Relaxed surfaces of Dy3Ni3Cu (Cmcm)

Miller indices refer to the conventional cell with roughly a = 4.1 Å, b = 9.8 Å, c = 13.1 Å. A slab's termination, or an adsorbate's site, needn't be the most stable one. Unless it was free, the lattice is the bulk crystal's, which may come from another functional.

A (021) slab (8 Cu, 24 Dy and 24 Ni atoms), relaxed in r2SCAN:
56
Lattice="8.1397 0 0 2.0349 13.7444 0 0 0 24.3799" pbc="T T F"
Dy 2.035 5.768 7.977
Dy 6.105 5.759 7.975
Cu 2.035 13.65 7.994
Dy 1.977 2.079 8.933
Dy 6.163 2.078 8.936
Dy 2.034 10.666 8.893
Dy 6.104 10.651 8.906
Ni 4.027 12.923 9.018
Ni 8.181 12.925 9.016
Ni 4.071 4.139 9.16
Ni 8.139 4.148 9.191
Ni 4.072 6.551 9.588
Ni 8.138 6.552 9.594
Cu 2.036 7.798 9.995
Cu 6.104 7.796 9.999
Ni 4.067 9.064 10.206
Ni 8.143 9.056 10.216
Dy 6.103 13.583 10.745
Ni 4.105 11.426 10.764
Ni 8.104 11.428 10.761
Dy 2.035 13.561 10.78
Ni 4.069 2.514 10.973
Ni 8.14 2.508 11.006
Dy 2.058 4.666 10.992
Dy 6.082 4.671 10.994
Dy 6.112 9.933 12.124
Dy 2.028 9.957 12.113
Cu 2.045 1.696 12.19
Cu 6.095 1.695 12.19
Dy 4.063 7.203 12.256
Dy 8.146 7.179 12.267
Ni 4.07 0.877 13.407
Ni 8.139 0.883 13.373
Dy 4.092 12.465 13.386
Dy 8.117 12.47 13.388
Dy 4.071 3.552 13.634
Dy 8.139 3.574 13.6
Ni 2.07 5.708 13.619
Ni 6.07 5.71 13.616
Ni 2.032 8.079 14.164
Ni 6.107 8.071 14.174
Cu 4.071 9.339 14.381
Cu 8.139 9.337 14.385
Ni 2.036 10.583 14.786
Ni 6.103 10.584 14.792
Ni 2.036 12.987 15.189
Ni 6.103 12.996 15.22
Dy 1.977 1.313 15.444
Dy 6.163 1.313 15.447
Ni 1.993 4.211 15.364
Ni 6.148 4.213 15.362
Dy 4.071 6.485 15.474
Dy 8.141 6.47 15.487
Cu 8.14 3.485 16.386
Dy 4.07 11.376 16.405
Dy 8.14 11.367 16.403

A (021) slab with Cl added as an adsorbate (1 Cl, 8 Cu, 24 Dy and 24 Ni atoms), relaxed in r2SCAN with the first 31 atoms held:
57
Lattice="8.1397 0 0 2.0349 13.7444 0 0 0 24.3799" pbc="T T F"
Dy 2.035 5.768 6.727
Dy 6.105 5.759 6.725
Cu 2.035 13.65 6.744
Dy 2.034 10.666 7.643
Dy 1.977 2.079 7.683
Dy 6.163 2.078 7.686
Dy 6.104 10.651 7.656
Ni 4.027 12.923 7.768
Ni 8.181 12.925 7.766
Ni 4.071 4.139 7.91
Ni 8.139 4.148 7.941
Ni 4.072 6.551 8.338
Ni 8.138 6.552 8.344
Cu 2.036 7.798 8.745
Cu 6.104 7.796 8.749
Ni 4.067 9.064 8.956
Ni 8.143 9.056 8.966
Ni 4.105 11.426 9.514
Ni 8.104 11.428 9.511
Dy 2.035 13.561 9.53
Dy 6.103 13.583 9.495
Ni 4.069 2.514 9.723
Dy 2.058 4.666 9.742
Dy 6.082 4.671 9.744
Ni 8.14 2.508 9.756
Cu 2.045 1.696 10.94
Cu 6.095 1.695 10.94
Dy 6.112 9.933 10.874
Dy 2.028 9.957 10.863
Dy 4.063 7.203 11.006
Dy 8.146 7.179 11.017
Ni 8.138 0.918 12.092
Ni 4.071 0.883 12.155
Dy 4.124 12.447 12.157
Dy 8.089 12.45 12.16
Dy 4.076 3.56 12.387
Dy 8.14 3.587 12.359
Ni 2.072 5.72 12.378
Ni 6.07 5.724 12.373
Ni 2.033 8.097 12.917
Ni 6.109 8.086 12.927
Cu 4.084 9.358 13.136
Cu 8.129 9.357 13.143
Ni 2.04 10.604 13.444
Ni 6.105 10.615 13.58
Ni 2.04 13.019 13.846
Ni 6.107 13.008 13.976
Ni 1.996 4.215 14.116
Ni 6.153 4.221 14.117
Dy 1.986 1.31 14.185
Dy 6.164 1.309 14.189
Dy 4.069 6.488 14.225
Dy 8.146 6.47 14.238
Cu 8.143 3.486 15.139
Dy 3.909 11.334 15.244
Dy 8.311 11.324 15.243
Cl 2.042 10.814 17.159

A (021) slab with H added as an adsorbate (8 Cu, 24 Dy, 1 H and 24 Ni atoms), relaxed in r2SCAN with the first 31 atoms held:
57
Lattice="8.1397 0 0 2.0349 13.7444 0 0 0 24.3799" pbc="T T F"
Dy 2.035 5.768 6.727
Dy 6.105 5.759 6.725
Cu 2.035 13.65 6.744
Dy 2.034 10.666 7.643
Dy 1.977 2.079 7.683
Dy 6.163 2.078 7.686
Dy 6.104 10.651 7.656
Ni 4.027 12.923 7.768
Ni 8.181 12.925 7.766
Ni 4.071 4.139 7.91
Ni 8.139 4.148 7.941
Ni 4.072 6.551 8.338
Ni 8.138 6.552 8.344
Cu 2.036 7.798 8.745
Cu 6.104 7.796 8.749
Ni 4.067 9.064 8.956
Ni 8.143 9.056 8.966
Ni 4.105 11.426 9.514
Ni 8.104 11.428 9.511
Dy 2.035 13.561 9.53
Dy 6.103 13.583 9.495
Ni 4.069 2.514 9.723
Dy 2.058 4.666 9.742
Dy 6.082 4.671 9.744
Ni 8.14 2.508 9.756
Cu 2.045 1.696 10.94
Cu 6.095 1.695 10.94
Dy 6.112 9.933 10.874
Dy 2.028 9.957 10.863
Dy 4.063 7.203 11.006
Dy 8.146 7.179 11.017
Ni 4.072 0.865 12.129
Ni 8.135 0.867 12.123
Dy 4.112 12.475 12.148
Dy 8.098 12.477 12.151
Dy 4.073 3.544 12.37
Dy 8.138 3.545 12.359
Ni 2.068 5.704 12.375
Ni 6.07 5.702 12.38
Ni 2.033 8.083 12.916
Ni 6.105 8.08 12.917
Cu 4.075 9.344 13.127
Cu 8.133 9.338 13.133
Ni 2.035 10.588 13.518
Ni 6.103 10.644 13.494
Ni 2.036 12.992 13.949
Ni 2.002 4.191 14.111
Ni 6.142 4.188 14.118
Dy 2.039 1.292 14.243
Dy 6.105 1.291 14.247
Dy 8.145 6.444 14.232
Dy 4.068 6.474 14.219
Ni 6.104 13.027 14.213
Cu 8.145 3.458 15.134
Dy 4.051 11.36 15.161
Dy 8.157 11.353 15.16
H 4.069 0.412 15.3

A (021) slab with H added as an adsorbate (8 Cu, 24 Dy, 1 H and 24 Ni atoms), relaxed in r2SCAN with the first 31 atoms held:
57
Lattice="8.1397 0 0 2.0349 13.7444 0 0 0 24.3799" pbc="T T F"
Dy 2.035 5.768 6.727
Dy 6.105 5.759 6.725
Cu 2.035 13.65 6.744
Dy 2.034 10.666 7.643
Dy 1.977 2.079 7.683
Dy 6.163 2.078 7.686
Dy 6.104 10.651 7.656
Ni 4.027 12.923 7.768
Ni 8.181 12.925 7.766
Ni 4.071 4.139 7.91
Ni 8.139 4.148 7.941
Ni 4.072 6.551 8.338
Ni 8.138 6.552 8.344
Cu 2.036 7.798 8.745
Cu 6.104 7.796 8.749
Ni 4.067 9.064 8.956
Ni 8.143 9.056 8.966
Ni 4.105 11.426 9.514
Ni 8.104 11.428 9.511
Dy 2.035 13.561 9.53
Dy 6.103 13.583 9.495
Ni 4.069 2.514 9.723
Dy 2.058 4.666 9.742
Dy 6.082 4.671 9.744
Ni 8.14 2.508 9.756
Cu 2.045 1.696 10.94
Cu 6.095 1.695 10.94
Dy 6.112 9.933 10.874
Dy 2.028 9.957 10.863
Dy 4.063 7.203 11.006
Dy 8.146 7.179 11.017
Ni 8.136 0.877 12.112
Dy 4.114 12.469 12.136
Dy 8.096 12.472 12.138
Ni 4.071 0.837 12.187
Dy 4.075 3.532 12.384
Dy 8.137 3.574 12.355
Ni 2.071 5.706 12.371
Ni 6.068 5.709 12.373
Ni 2.032 8.079 12.915
Ni 6.107 8.084 12.935
Cu 4.063 9.344 13.135
Cu 8.146 9.344 13.14
Ni 2.037 10.593 13.52
Ni 6.102 10.59 13.473
Ni 2.036 12.987 13.939
Ni 1.993 4.207 14.114
Ni 6.151 4.207 14.118
Dy 1.97 1.314 14.214
Dy 6.173 1.313 14.22
Dy 4.07 6.477 14.222
Dy 8.143 6.468 14.238
Ni 6.105 13.091 14.164
Cu 8.143 3.496 15.149
Dy 4.099 11.418 15.153
Dy 8.108 11.412 15.151
H 6.102 12.733 15.702

A (021) slab with H added as an adsorbate (8 Cu, 24 Dy, 1 H and 24 Ni atoms), relaxed in r2SCAN with the first 31 atoms held:
57
Lattice="8.1397 0 0 2.0349 13.7444 0 0 0 24.3799" pbc="T T F"
Dy 2.035 5.768 6.727
Dy 6.105 5.759 6.725
Cu 2.035 13.65 6.744
Dy 2.034 10.666 7.643
Dy 1.977 2.079 7.683
Dy 6.163 2.078 7.686
Dy 6.104 10.651 7.656
Ni 4.027 12.923 7.768
Ni 8.181 12.925 7.766
Ni 4.071 4.139 7.91
Ni 8.139 4.148 7.941
Ni 4.072 6.551 8.338
Ni 8.138 6.552 8.344
Cu 2.036 7.798 8.745
Cu 6.104 7.796 8.749
Ni 4.067 9.064 8.956
Ni 8.143 9.056 8.966
Ni 4.105 11.426 9.514
Ni 8.104 11.428 9.511
Dy 2.035 13.561 9.53
Dy 6.103 13.583 9.495
Ni 4.069 2.514 9.723
Dy 2.058 4.666 9.742
Dy 6.082 4.671 9.744
Ni 8.14 2.508 9.756
Cu 2.045 1.696 10.94
Cu 6.095 1.695 10.94
Dy 6.112 9.933 10.874
Dy 2.028 9.957 10.863
Dy 4.063 7.203 11.006
Dy 8.146 7.179 11.017
Ni 8.129 0.876 12.109
Dy 4.115 12.472 12.136
Dy 8.085 12.473 12.138
Ni 4.082 0.859 12.167
Dy 4.075 3.534 12.387
Dy 8.151 3.563 12.357
Ni 2.074 5.704 12.374
Ni 6.072 5.707 12.377
Ni 2.041 8.083 12.915
Ni 6.105 8.086 12.923
Cu 8.143 9.339 13.129
Cu 4.073 9.355 13.144
Ni 2.033 10.593 13.517
Ni 6.111 10.614 13.502
Ni 2.038 12.987 13.912
Ni 2.01 4.208 14.12
Ni 6.163 4.199 14.119
Dy 2.007 1.284 14.248
Dy 6.174 1.305 14.217
Dy 4.075 6.478 14.222
Dy 8.15 6.459 14.233
Ni 6.11 13.066 14.191
Cu 8.16 3.475 15.142
Dy 8.163 11.37 15.147
Dy 4.098 11.451 15.168
H 5.376 13.48 15.534

A (021) slab with CH3 added as an adsorbate (1 C, 8 Cu, 24 Dy, 3 H and 24 Ni atoms), relaxed in r2SCAN with the first 31 atoms held:
60
Lattice="8.1397 0 0 2.0349 13.7444 0 0 0 24.3799" pbc="T T F"
Dy 2.035 5.768 6.727
Dy 6.105 5.759 6.725
Cu 2.035 13.65 6.744
Dy 2.034 10.666 7.643
Dy 1.977 2.079 7.683
Dy 6.163 2.078 7.686
Dy 6.104 10.651 7.656
Ni 4.027 12.923 7.768
Ni 8.181 12.925 7.766
Ni 4.071 4.139 7.91
Ni 8.139 4.148 7.941
Ni 4.072 6.551 8.338
Ni 8.138 6.552 8.344
Cu 2.036 7.798 8.745
Cu 6.104 7.796 8.749
Ni 4.067 9.064 8.956
Ni 8.143 9.056 8.966
Ni 4.105 11.426 9.514
Ni 8.104 11.428 9.511
Dy 2.035 13.561 9.53
Dy 6.103 13.583 9.495
Ni 4.069 2.514 9.723
Dy 2.058 4.666 9.742
Dy 6.082 4.671 9.744
Ni 8.14 2.508 9.756
Cu 2.045 1.696 10.94
Cu 6.095 1.695 10.94
Dy 6.112 9.933 10.874
Dy 2.028 9.957 10.863
Dy 4.063 7.203 11.006
Dy 8.146 7.179 11.017
Ni 4.069 0.917 12.113
Ni 8.138 0.883 12.118
Dy 4.05 12.442 12.164
Dy 8.16 12.445 12.165
Dy 4.07 3.567 12.391
Dy 8.143 3.577 12.356
Ni 2.069 5.723 12.374
Ni 6.07 5.726 12.377
Ni 2.031 8.093 12.918
Ni 6.104 8.096 12.941
Cu 4.049 9.365 13.143
Cu 8.156 9.36 13.151
Ni 6.101 10.597 13.422
Ni 2.033 10.634 13.581
Ni 6.109 13.049 13.871
Ni 2.036 13.008 13.96
Ni 1.994 4.217 14.118
Ni 6.151 4.217 14.114
Dy 1.98 1.31 14.191
Dy 6.167 1.309 14.191
Dy 4.078 6.489 14.224
Dy 8.133 6.467 14.235
Cu 8.141 3.478 15.135
Dy 4.358 11.338 15.265
Dy 7.879 11.321 15.263
H 6.794 9.923 17.139
C 6.177 10.839 17.051
H 6.703 11.624 17.627
H 5.316 10.599 17.698

A (021) slab with CH3 added as an adsorbate (1 C, 8 Cu, 24 Dy, 3 H and 24 Ni atoms), relaxed in r2SCAN with the first 31 atoms held:
60
Lattice="8.1397 0 0 2.0349 13.7444 0 0 0 24.3799" pbc="T T F"
Dy 2.035 5.768 6.727
Dy 6.105 5.759 6.725
Cu 2.035 13.65 6.744
Dy 2.034 10.666 7.643
Dy 1.977 2.079 7.683
Dy 6.163 2.078 7.686
Dy 6.104 10.651 7.656
Ni 4.027 12.923 7.768
Ni 8.181 12.925 7.766
Ni 4.071 4.139 7.91
Ni 8.139 4.148 7.941
Ni 4.072 6.551 8.338
Ni 8.138 6.552 8.344
Cu 2.036 7.798 8.745
Cu 6.104 7.796 8.749
Ni 4.067 9.064 8.956
Ni 8.143 9.056 8.966
Ni 4.105 11.426 9.514
Ni 8.104 11.428 9.511
Dy 2.035 13.561 9.53
Dy 6.103 13.583 9.495
Ni 4.069 2.514 9.723
Dy 2.058 4.666 9.742
Dy 6.082 4.671 9.744
Ni 8.14 2.508 9.756
Cu 2.045 1.696 10.94
Cu 6.095 1.695 10.94
Dy 6.112 9.933 10.874
Dy 2.028 9.957 10.863
Dy 4.063 7.203 11.006
Dy 8.146 7.179 11.017
Ni 4.072 0.878 12.143
Ni 8.136 0.889 12.112
Dy 4.09 12.453 12.129
Dy 8.113 12.461 12.132
Dy 4.07 3.552 12.386
Dy 8.188 3.581 12.383
Ni 6.062 5.712 12.363
Ni 2.07 5.656 12.491
Ni 2.029 8.065 12.885
Ni 6.096 8.081 12.908
Cu 4.062 9.344 13.117
Cu 8.137 9.336 13.125
Ni 2.026 10.574 13.536
Ni 6.1 10.58 13.537
Ni 2.031 12.98 13.925
Ni 6.102 12.992 13.963
Ni 6.242 4.199 14.105
Dy 2.01 1.28 14.201
Dy 6.179 1.313 14.17
Dy 4.106 6.479 14.202
Dy 8.132 6.478 14.221
Ni 2.099 4.114 14.282
Dy 4.065 11.368 15.148
Cu 8.154 3.44 15.196
Dy 8.135 11.366 15.152
C 2.045 3.159 16.135
H 2.474 2.164 16.388
H 2.832 3.863 16.439
H 1.256 3.294 16.898

A (021) slab (12 Cu, 36 Dy and 36 Ni atoms), relaxed in r2SCAN:
84
Lattice="8.1397 0 0 2.0349 13.7444 0 0 0 28.8999" pbc="T T F"
Dy 2.039 5.815 7.973
Dy 6.101 5.806 7.971
Cu 2.035 13.644 7.987
Dy 1.973 2.103 8.914
Dy 6.167 2.101 8.916
Dy 6.104 10.636 8.918
Dy 2.036 10.658 8.905
Ni 4.018 12.91 9.021
Ni 8.192 12.91 9.022
Ni 4.071 4.172 9.139
Ni 8.139 4.181 9.157
Ni 4.071 6.574 9.606
Ni 8.138 6.578 9.601
Cu 2.035 7.813 10.027
Cu 6.104 7.81 10.032
Ni 4.068 9.074 10.238
Ni 8.142 9.074 10.239
Dy 6.104 13.587 10.729
Ni 4.103 11.436 10.786
Ni 8.107 11.435 10.786
Dy 2.036 13.578 10.773
Ni 4.069 2.534 10.923
Ni 8.141 2.553 10.979
Dy 2.044 4.695 10.982
Dy 6.096 4.697 10.985
Cu 2.041 1.749 12.11
Cu 6.099 1.751 12.109
Dy 2.035 9.979 12.132
Dy 6.105 9.963 12.139
Dy 4.064 7.2 12.291
Dy 8.146 7.198 12.287
Ni 4.072 0.926 13.267
Ni 8.138 0.951 13.288
Dy 4.082 12.501 13.402
Dy 8.127 12.505 13.401
Dy 4.069 3.62 13.602
Dy 8.141 3.633 13.608
Ni 2.039 5.647 13.667
Ni 6.101 5.647 13.661
Ni 2.034 8.065 14.135
Ni 6.105 8.06 14.136
Cu 8.139 9.416 14.45
Cu 4.07 9.415 14.45
Ni 2.036 10.766 14.765
Ni 6.104 10.771 14.764
Ni 2.031 13.185 15.233
Ni 6.108 13.185 15.239
Dy 2.034 1.454 15.292
Dy 6.105 1.467 15.298
Dy 4.082 6.326 15.499
Dy 8.127 6.33 15.498
Ni 2.037 4.136 15.612
Ni 6.103 4.161 15.632
Dy 4.064 11.633 16.613
Dy 8.145 11.631 16.609
Cu 4.076 3.336 16.791
Cu 8.134 3.338 16.79
Dy 2.035 8.853 16.768
Dy 6.105 8.868 16.761
Dy 4.079 0.39 17.915
Dy 8.13 0.392 17.918
Ni 2.033 2.534 17.921
Ni 6.106 2.553 17.977
Dy 2.034 5.253 18.127
Ni 4.103 7.396 18.114
Ni 8.107 7.395 18.113
Dy 6.106 5.244 18.171
Ni 4.068 9.758 18.661
Ni 8.142 9.757 18.662
Cu 2.034 11.019 18.873
Cu 6.105 11.021 18.868
Ni 4.071 12.253 19.299
Ni 8.138 12.257 19.294
Ni 2.036 0.906 19.743
Ni 6.103 0.915 19.761
Ni 4.017 5.921 19.878
Ni 8.192 5.922 19.879
Dy 4.007 2.986 19.984
Dy 8.202 2.984 19.986
Dy 2.034 8.173 19.995
Dy 6.106 8.195 19.981
Cu 2.035 5.187 20.913
Dy 2.031 13.017 20.927
Dy 6.109 13.025 20.929

A (021) slab (6 Cu, 18 Dy and 18 Ni atoms), relaxed in r2SCAN with the first 14 atoms held:
42
Lattice="4.0698 0 0 2.0349 13.7444 0 0 0 27.8349" pbc="T T F"
Dy 4.07 11.65 12.19
Cu 4.07 3.391 12.256
Dy 2.035 8.877 12.322
Ni 2.035 2.591 13.387
Dy 4.07 0.419 13.493
Dy 2.035 5.327 13.654
Ni 4.07 7.364 13.686
Ni 4.07 9.764 14.19
Cu 2.035 11.111 14.516
Ni 4.07 12.458 14.842
Ni 2.035 1.114 15.346
Dy 4.07 3.151 15.378
Dy 2.035 8.059 15.539
Ni 4.07 5.887 15.645
Dy 2.035 9.906 7.809
Dy 4.07 7.007 7.881
Cu 2.035 1.646 8.072
Dy 4.07 3.667 9.006
Dy 4.07 12.573 8.98
Ni 4.07 0.916 9.062
Ni 2.035 5.708 9.219
Ni 2.035 8.074 9.585
Cu 4.07 9.439 9.878
Ni 2.035 10.787 10.256
Dy 2.035 1.529 10.894
Ni 2.035 13.118 10.88
Ni 2.035 4.21 11.094
Dy 4.07 6.335 11.053
Dy 2.035 13.372 16.697
Cu 2.035 5.084 16.809
Dy 4.07 10.612 16.844
Ni 4.07 4.32 17.946
Dy 2.035 1.988 18.118
Dy 4.07 7.012 18.183
Ni 2.035 9.156 18.178
Ni 2.035 11.527 18.781
Cu 4.07 12.808 18.909
Ni 4.07 0.339 19.245
Ni 4.07 2.793 19.657
Ni 2.035 7.63 19.878
Dy 2.035 4.786 19.953
Dy 4.07 9.926 20.043

A (010) slab (6 Cu, 18 Dy and 18 Ni atoms), relaxed in r2SCAN:
42
Lattice="4.0698 0 0 0 12.8687 0 0 0 30.6726" pbc="T T F"
Dy 0 1.336 8.057
Dy 0 5.099 8.057
Ni 2.035 3.217 8.683
Ni 2.035 1.031 9.852
Ni 2.035 5.404 9.852
Dy 0 9.651 10.459
Dy 0 3.217 10.618
Cu 0 6.479 10.606
Cu 0 12.824 10.606
Ni 2.035 7.607 11.209
Ni 2.035 11.696 11.209
Ni 2.035 9.651 12.508
Dy 2.035 1.261 12.584
Dy 2.035 5.173 12.584
Dy 0 7.811 13.271
Dy 0 11.492 13.271
Ni 0 3.217 13.357
Ni 0 1.106 14.592
Ni 0 5.329 14.592
Cu 2.035 0 15.336
Dy 2.035 3.217 15.258
Cu 2.035 6.434 15.336
Dy 2.035 9.651 15.415
Ni 0 7.54 16.08
Ni 0 11.763 16.08
Ni 0 9.651 17.315
Dy 0 1.377 17.402
Dy 0 5.057 17.402
Dy 2.035 7.695 18.089
Dy 2.035 11.608 18.089
Ni 2.035 3.217 18.164
Ni 2.035 1.173 19.464
Ni 2.035 5.261 19.464
Cu 0 0.044 20.067
Cu 0 6.39 20.067
Dy 0 9.651 20.055
Dy 0 3.217 20.214
Ni 2.035 7.465 20.821
Ni 2.035 11.838 20.821
Ni 2.035 9.651 21.989
Dy 0 7.77 22.615
Dy 0 11.533 22.615

A (001) slab (4 Cu, 12 Dy and 12 Ni atoms), relaxed in r2SCAN:
28
Lattice="5.2389 0 0 2.0772 7.5006 0 0 0 28.2087" pbc="T T F"
Cu 7.278 7.485 8.047
Dy 6.13 4.836 8.826
Dy 2.556 1.057 8.853
Ni 3.512 5.932 9.05
Ni 5.156 2.13 9.06
Dy 0.069 0.013 10.891
Ni 1.17 2.726 10.915
Dy 3.712 3.792 10.887
Ni 4.836 6.437 10.923
Dy 2.601 1.103 12.76
Dy 6.25 4.837 12.778
Ni 5.17 2.179 12.975
Ni 3.582 5.925 12.984
Cu 0.005 0.006 14.107
Cu 3.653 3.745 14.102
Ni 3.727 1.571 15.234
Ni 2.154 5.325 15.225
Dy 1.057 2.647 15.449
Dy 4.724 6.413 15.43
Ni 2.488 1.024 17.294
Dy 3.589 3.737 17.317
Ni 6.138 4.814 17.286
Dy 7.262 7.459 17.322
Ni 3.741 1.62 19.149
Ni 2.223 5.319 19.159
Dy 1.102 2.693 19.356
Dy 4.844 6.415 19.382
Cu 3.696 3.766 20.162

A (130) slab (10 Cu, 30 Dy and 30 Ni atoms), relaxed in r2SCAN:
70
Lattice="7.7829 0 0 0 12.8687 0 0 0 26.7418" pbc="T T F"
Dy 6.227 1.236 8.015
Dy 6.227 5.198 8.015
Ni 3.42 1.18 8.055
Ni 3.42 5.254 8.055
Dy 0.84 9.651 8.059
Ni 6.095 9.651 8.314
Cu 1.35 6.443 8.396
Cu 1.35 12.86 8.396
Dy 1.415 3.217 8.451
Dy 4.017 7.796 8.669
Dy 4.017 11.507 8.669
Ni 4.371 3.217 8.795
Ni 6.972 7.532 9.013
Ni 6.972 11.771 9.013
Ni 0.186 1.188 10.125
Ni 0.186 5.246 10.125
Ni 2.869 9.651 10.277
Dy 3.164 1.326 10.621
Dy 3.164 5.108 10.621
Dy 5.794 9.651 10.84
Cu 5.906 0.031 10.856
Dy 6.095 3.217 10.885
Cu 5.906 6.403 10.856
Dy 0.973 7.788 11.058
Dy 0.973 11.515 11.058
Ni 1.106 3.217 11.215
Ni 3.855 7.623 11.498
Ni 3.855 11.68 11.498
Ni 4.891 1.159 12.79
Ni 4.891 5.275 12.79
Dy 7.768 1.298 13.03
Dy 7.768 5.136 13.03
Ni 7.649 9.651 12.998
Dy 2.707 9.651 13.202
Cu 2.797 0 13.371
Cu 2.797 6.434 13.371
Dy 2.886 3.217 13.54
Ni 5.727 3.217 13.744
Dy 5.608 7.733 13.712
Dy 5.608 11.57 13.712
Ni 0.702 7.594 13.951
Ni 0.702 11.709 13.951
Ni 1.738 1.189 15.244
Ni 1.738 5.246 15.244
Ni 4.487 9.651 15.527
Dy 4.62 1.353 15.684
Dy 4.62 5.081 15.684
Dy 7.582 3.217 15.902
Cu 7.47 6.465 15.886
Dy 7.281 9.651 15.857
Cu 7.47 12.838 15.886
Dy 2.429 7.761 16.121
Dy 2.429 11.542 16.121
Ni 2.724 3.217 16.465
Ni 5.407 7.623 16.617
Ni 5.407 11.68 16.617
Ni 6.404 1.098 17.729
Ni 6.404 5.336 17.729
Ni 1.222 9.651 17.947
Dy 1.576 1.362 18.072
Dy 1.576 5.073 18.072
Cu 4.243 0.009 18.346
Cu 4.243 6.426 18.346
Dy 4.178 9.651 18.291
Ni 7.281 3.217 18.427
Dy 4.753 3.217 18.683
Ni 2.173 7.614 18.687
Dy 7.149 7.671 18.727
Dy 7.149 11.632 18.727
Ni 2.173 11.689 18.687
